Relaxed surfaces of WNb2O5I6 (C2)

Miller indices refer to the conventional cell with roughly a = 17.6 Å, b = 3.9 Å, c = 10.8 Å, beta = 92.6°. A slab's termination, or an adsorbate's site, needn't be the most stable one. Unless it was free, the lattice is the bulk crystal's, which may come from another functional.

A (100) slab (12 I, 4 Nb, 10 O and 2 W atoms), relaxed in r2SCAN+D4:
28
Lattice="3.8849 0 0 0 10.9976 0 0 0 31.0491" pbc="T T F"
I 0.004 3.074 7.388
I 3.878 10.345 8.499
I 3.86 6.537 9.398
Nb 0.16 3.606 10.02
O 1.969 3.803 10.036
O 0.018 1.826 10.601
O 1.901 0.005 11.096
W 3.668 0.006 11.093
O 0.018 9.18 11.578
O 1.968 7.198 12.116
Nb 0.158 7.394 12.133
I 3.859 4.467 12.743
I 3.88 0.659 13.693
I 0 7.893 14.772
I 1.943 3.512 16.277
I 1.937 10.747 17.357
I 1.917 6.938 18.307
Nb 2.101 4.012 18.916
O 0.025 4.208 18.934
O 1.96 2.225 19.471
W 1.726 0.402 19.956
O 3.843 0.402 19.953
O 1.961 9.58 20.448
O 0.026 7.602 21.013
Nb 2.102 7.8 21.029
I 1.917 4.869 21.651
I 1.936 1.06 22.55
I 1.946 8.331 23.661

A (60-1) slab (24 I, 8 Nb, 20 O and 4 W atoms), relaxed in r2SCAN+D4:
56
Lattice="3.8849 0 0 1.9424 33.7736 0 0 0 29.0188" pbc="T T F"
I 3.888 14.479 7.283
I 3.885 10.564 7.466
I 3.888 5.305 8.235
Nb 4.047 14.372 9.959
O 1.97 14.55 10.022
W 3.68 10.618 10.148
O 3.9 12.492 10.101
I 3.865 17.353 10.117
O 3.9 8.732 10.174
O 1.908 10.623 10.152
I 3.871 21.33 10.293
I 3.882 25.236 10.294
O 1.98 6.821 10.403
Nb 4.019 6.878 10.394
I 3.892 10.621 12.84
I 3.859 14.507 12.807
I 3.887 6.018 12.918
O 1.97 17.3 12.915
O 3.898 19.35 12.925
Nb 4.045 17.48 12.992
O 1.896 21.236 12.968
W 3.663 21.235 12.968
O 3.897 23.122 13.01
Nb 4.036 24.992 12.968
O 1.962 25.179 13.041
I 3.854 27.986 13.19
I 1.952 2.019 13.354
I 3.87 31.916 13.377
I 3.87 21.137 15.642
I 3.895 17.261 15.665
I 3.854 25.067 15.829
Nb 2.102 1.8 16.027
O 1.962 27.874 15.978
O 3.897 29.931 16.009
O 3.912 1.98 16.104
I 1.944 13.262 16.101
Nb 4.036 28.061 16.051
O 1.896 31.817 16.051
W 3.663 31.818 16.051
O 3.898 33.703 16.094
I 1.916 4.772 16.212
I 1.95 8.659 16.179
Nb 2.076 12.402 18.624
O 3.922 12.458 18.616
I 3.882 27.818 18.724
I 3.871 31.723 18.726
O 1.958 10.548 18.845
I 1.922 1.926 18.902
O 1.957 6.787 18.917
W 1.737 8.662 18.87
O 3.851 8.657 18.867
O 3.912 4.73 18.997
Nb 2.104 4.908 19.06
I 1.945 13.974 20.784
I 1.943 8.716 21.552
I 1.946 4.801 21.736

A (401) slab (18 I, 6 Nb, 15 O and 3 W atoms), relaxed in r2SCAN+D4:
42
Lattice="3.8849 0 0 -1.9424 24.0988 0 0 0 32.037" pbc="T T F"
I -0.002 3.244 7.406
I 1.951 22.661 9.809
Nb 0.128 3.264 10.075
O 1.974 3.315 10.051
O 0.01 1.623 10.965
I 1.945 15.417 11.471
I -0.001 5.444 11.618
O 1.904 0.062 12.035
W 3.675 0.065 12.03
I 1.914 19.363 12.076
O 1.953 22.634 13.118
Nb 2.098 16.859 13.734
O 0.023 17.052 13.682
I 1.935 12.329 13.835
I -0.001 1.604 14.229
O 0.021 20.98 14.348
Nb 2.098 21.165 14.294
O 1.959 15.402 14.908
I 1.941 5.138 15.486
O -0.041 13.875 16.018
W 1.727 13.875 16.018
I 1.916 18.673 15.954
I 1.916 9.077 16.083
I 1.941 22.612 16.551
O 1.959 12.348 17.129
Nb 2.098 6.585 17.743
O 0.021 6.77 17.689
I 1.942 2.048 17.808
I 1.935 15.421 18.202
Nb 2.098 10.891 18.303
O 0.023 10.698 18.355
O 1.953 5.116 18.919
O -0.038 3.589 20.002
W 1.733 3.586 20.007
I 1.914 8.387 19.961
I -0.001 22.306 20.419
I 1.945 12.333 20.566
O 1.952 2.029 21.072
O 0.031 0.336 21.986
Nb 2.07 0.387 21.962
I 1.951 5.089 22.228
I 1.941 0.408 24.631

A (40-1) slab (18 I, 6 Nb, 15 O and 3 W atoms), relaxed in r2SCAN+D4:
42
Lattice="3.8849 0 0 1.9424 23.3427 0 0 0 29.6269" pbc="T T F"
I 3.884 10.503 7.939
I 3.886 5.154 8.033
I 3.885 14.408 8.281
O 1.977 6.403 10.365
Nb 4.016 6.458 10.364
O 3.898 8.326 10.378
O 1.906 10.203 10.608
W 3.678 10.198 10.604
O 3.897 12.062 10.809
Nb 4.044 13.944 10.919
O 1.966 14.112 11.004
I 3.862 16.876 11.478
I 3.867 20.784 12.173
I 1.949 1.3 12.663
I 3.885 5.301 12.765
I 3.89 9.844 13.272
I 3.855 13.696 13.759
O 1.967 16.447 14.244
Nb 4.041 16.614 14.345
O 3.895 18.478 14.526
O 1.892 20.341 14.813
W 3.66 20.341 14.813
O 3.895 22.205 15.1
Nb 2.099 0.726 15.282
O 3.909 0.893 15.382
I 1.912 3.644 15.867
I 1.948 7.497 16.354
I 1.943 12.039 16.862
I 3.892 16.04 16.964
I 3.867 19.899 17.454
I 1.919 0.464 18.149
O 3.909 3.228 18.622
Nb 2.101 3.396 18.708
O 1.955 5.278 18.818
W 1.735 7.142 19.023
O 3.849 7.137 19.019
O 1.955 9.014 19.249
Nb 2.074 10.882 19.262
O 3.92 10.937 19.262
I 1.942 2.932 21.346
I 1.943 12.186 21.594
I 1.941 6.837 21.688

A (201) slab (12 I, 4 Nb, 10 O and 2 W atoms), relaxed in r2SCAN+D4:
28
Lattice="3.8849 0 0 -1.9424 14.4548 0 0 0 31.1725" pbc="T T F"
I 0.001 1.866 6.927
Nb 0.131 2.597 9.492
O 1.976 2.632 9.463
I 0.001 5.121 10.36
I 1.95 12.457 10.538
O 0.009 1.262 10.799
O 1.904 0.061 12.262
W 3.675 0.064 12.254
I 1.91 9.91 13.629
O 1.951 13.348 13.725
I -0.001 2.153 13.94
I 1.938 5.949 14.148
Nb 2.093 12.264 15.262
O 0.017 12.1 15.363
O 0.017 8.132 15.81
Nb 2.093 7.968 15.91
I 1.938 14.283 17.024
I 1.941 3.624 17.233
O 1.951 6.884 17.448
I 1.91 10.323 17.543
O -0.038 5.717 18.911
W 1.733 5.714 18.918
O 1.952 4.515 20.373
I 1.95 7.775 20.635
I 1.943 0.656 20.812
O 0.033 3.145 21.71
Nb 2.073 3.18 21.681
I 1.943 3.911 24.246

A (20-1) slab (12 I, 4 Nb, 10 O and 2 W atoms), relaxed in r2SCAN+D4:
28
Lattice="3.8849 0 0 1.9424 13.8205 0 0 0 30.1366" pbc="T T F"
I 3.882 4.556 7.464
I 3.878 9.617 9.11
O 1.975 4.953 10.078
Nb 4.014 5.011 10.097
O 3.896 6.77 10.72
I 3.894 13.203 10.675
O 1.902 8.472 11.54
W 3.673 8.471 11.536
I 3.882 3.137 11.993
O 3.895 10.167 12.329
Nb 4.049 11.922 13.022
O 1.972 12.044 13.16
I 3.886 7.274 13.948
I 1.92 0.676 14.48
I 3.862 10.784 15.657
I 1.943 4.186 16.188
O 1.972 13.237 16.977
Nb 4.049 13.359 17.114
O 1.952 1.293 17.808
I 1.94 8.323 18.144
W 1.731 2.989 18.601
O 3.845 2.988 18.596
O 1.953 4.69 19.417
I 3.894 12.078 19.461
Nb 2.072 6.449 20.04
O 3.917 6.508 20.059
I 1.936 1.844 21.027
I 1.94 6.904 22.672

A (001) slab (12 I, 4 Nb, 10 O and 2 W atoms), relaxed in r2SCAN+D4:
28
Lattice="3.8849 0 0 -1.9424 8.8897 0 0 0 34.5298" pbc="T T F"
I -0.051 1.364 6.859
O -0.001 7.814 7.877
I 1.892 5.179 8.062
Nb 2.05 7.888 8.16
O 1.98 8.336 9.937
I 0.007 2.49 11.118
O -0.025 8.785 11.784
W 1.745 8.79 11.797
I 1.957 6.156 12.332
O 0.027 0.334 13.61
I 0.02 3.5 14.944
Nb 0.18 0.864 15.421
O 1.987 0.834 15.602
I 1.935 6.991 16.19
I -0.008 1.395 18.34
O 0.044 7.552 18.927
Nb 2.123 7.521 19.109
I 1.963 4.885 19.586
O 1.97 8.052 20.92
I 0.015 2.229 22.198
O -0.025 8.49 22.746
W 1.745 8.485 22.733
I 1.949 5.896 23.412
O 0.038 0.049 24.593
Nb 0.108 0.497 26.37
I -0.051 3.207 26.468
O 1.941 0.571 26.653
I 1.891 7.021 27.671
